Relaxed structures: Pm-3m RuAl(110) on R-3m Bi3Se4(0001)

5 cells of RuAl(110) on 4 of Bi3Se4(0001), with [1-10] along [1-210]; the film is strained by +2.7% and +0.7% in the plane and −0.9% along its normal. The learned potential PET-MAD placed the film on the substrate, for up to three pairs of terminations. DFT then relaxed up to 6 Å on each side of the interface, with the rest of the substrate held and the rest of the film rigid, and the same atoms of each slab alone.

The interface (30 Al, 12 Bi, 30 Ru and 16 Se atoms), relaxed in r2SCAN+rVV10:
88
Lattice="4.327 0 0 0 14.9893 0 0 0 38.4" pbc="T T F"
Se 4.325 0.002 7.688
Se 2.162 3.749 7.688
Se 4.325 7.497 7.688
Se 2.162 11.244 7.688
Bi 0.001 2.499 9.081
Bi 2.164 6.246 9.081
Bi 0.001 9.993 9.081
Bi 2.164 13.741 9.081
Se 2.163 1.25 11.066
Se 4.326 4.997 11.066
Se 2.163 8.745 11.066
Se 4.326 12.492 11.066
Bi 0 0 12.697
Bi 2.163 3.747 12.697
Bi 0 7.495 12.697
Bi 2.163 11.242 12.697
Se 2.226 6.233 14.231
Se 4.298 9.992 14.204
Se 2.162 13.772 14.245
Se 4.284 2.514 14.283
Bi 2.03 1.066 16.289
Bi 0.965 7.63 16.487
Bi 4.146 4.962 17.765
Se 4.095 14.954 17.793
Bi 2.419 12.548 17.902
Se 1.775 2.926 18.433
Se 3.067 7.766 18.379
Se 0.27 10.6 18.351
Ru 3.755 3.14 20.169
Ru 3.792 6.196 20.159
Ru 3.788 9.158 20.244
Ru 3.753 12.11 20.231
Ru 3.756 0.116 20.276
Al 1.625 4.74 20.435
Al 1.585 1.518 20.467
Al 1.549 7.659 20.485
Al 1.665 10.653 20.475
Al 1.581 13.656 20.465
Al 3.762 4.631 22.334
Al 3.774 1.667 22.352
Ru 1.603 3.154 22.361
Ru 1.583 6.154 22.437
Al 3.754 7.652 22.419
Ru 1.601 9.152 22.443
Al 3.779 10.649 22.418
Ru 1.626 12.145 22.447
Al 3.789 13.63 22.393
Ru 1.624 0.138 22.48
Ru 3.777 0.162 24.486
Al 1.606 1.679 24.497
Ru 3.768 3.151 24.467
Al 1.601 4.636 24.491
Ru 3.761 6.13 24.479
Al 1.604 7.645 24.513
Ru 3.773 9.15 24.503
Al 1.611 10.643 24.515
Ru 3.782 12.147 24.501
Al 1.614 13.638 24.522
Ru 1.608 0.154 26.588
Al 3.77 1.652 26.571
Ru 1.608 3.152 26.588
Al 3.77 4.65 26.571
Ru 1.608 6.149 26.588
Al 3.77 7.648 26.571
Ru 1.608 9.147 26.588
Al 3.77 10.646 26.571
Ru 1.608 12.145 26.588
Al 3.77 13.644 26.571
Ru 3.771 0.153 28.635
Ru 3.771 3.151 28.635
Ru 3.771 6.149 28.635
Ru 3.771 9.147 28.635
Ru 3.771 12.145 28.635
Al 1.607 1.652 28.666
Al 1.607 4.65 28.666
Al 1.607 7.648 28.666
Al 1.607 10.646 28.666
Al 1.607 13.644 28.666
Ru 1.607 0.155 30.705
Al 3.77 1.654 30.687
Ru 1.607 3.153 30.705
Al 3.77 4.652 30.687
Ru 1.607 6.151 30.705
Al 3.77 7.65 30.687
Ru 1.607 9.148 30.705
Al 3.77 10.648 30.687
Ru 1.607 12.146 30.705
Al 3.77 13.646 30.687

The strained slab of Pm-3m RuAl(110) alone (30 Al and 30 Ru atoms), relaxed in r2SCAN+rVV10:
60
Lattice="4.327 0 0 0 14.9893 0 0 0 24" pbc="T T F"
Ru 3.745 0.159 6.805
Al 1.582 1.659 6.847
Ru 3.745 3.157 6.805
Al 1.582 4.656 6.847
Ru 3.745 6.155 6.805
Al 1.582 7.654 6.847
Ru 3.745 9.153 6.805
Al 1.582 10.652 6.847
Ru 3.745 12.151 6.805
Al 1.582 13.65 6.847
Ru 1.581 0.16 8.899
Al 3.745 1.658 8.868
Ru 1.581 3.157 8.899
Al 3.745 4.656 8.868
Ru 1.581 6.155 8.899
Al 3.745 7.654 8.868
Ru 1.581 9.153 8.899
Al 3.745 10.652 8.868
Ru 1.581 12.151 8.899
Al 3.745 13.65 8.868
Ru 3.744 0.159 10.948
Ru 3.744 3.157 10.948
Ru 3.744 6.155 10.948
Ru 3.744 9.153 10.948
Ru 3.744 12.151 10.948
Al 1.581 1.658 10.963
Al 1.581 4.656 10.963
Al 1.581 7.654 10.963
Al 1.581 10.652 10.963
Al 1.581 13.65 10.963
Ru 1.58 0.159 13.046
Al 3.743 1.658 13.029
Ru 1.58 3.157 13.046
Al 3.743 4.656 13.029
Ru 1.58 6.155 13.046
Al 3.743 7.654 13.029
Ru 1.58 9.153 13.046
Al 3.743 10.652 13.029
Ru 1.58 12.151 13.046
Al 3.743 13.649 13.029
Ru 3.744 0.159 15.093
Al 1.58 1.658 15.124
Ru 3.744 3.157 15.093
Al 1.58 4.656 15.124
Ru 3.744 6.155 15.093
Al 1.58 7.654 15.124
Ru 3.744 9.153 15.093
Al 1.58 10.651 15.124
Ru 3.744 12.151 15.093
Al 1.58 13.649 15.124
Al 3.743 1.66 17.145
Al 3.743 4.658 17.145
Al 3.743 7.656 17.145
Al 3.743 10.653 17.145
Al 3.743 13.651 17.145
Ru 1.579 0.161 17.163
Ru 1.579 3.158 17.163
Ru 1.579 6.156 17.163
Ru 1.579 9.154 17.163
Ru 1.579 12.152 17.163
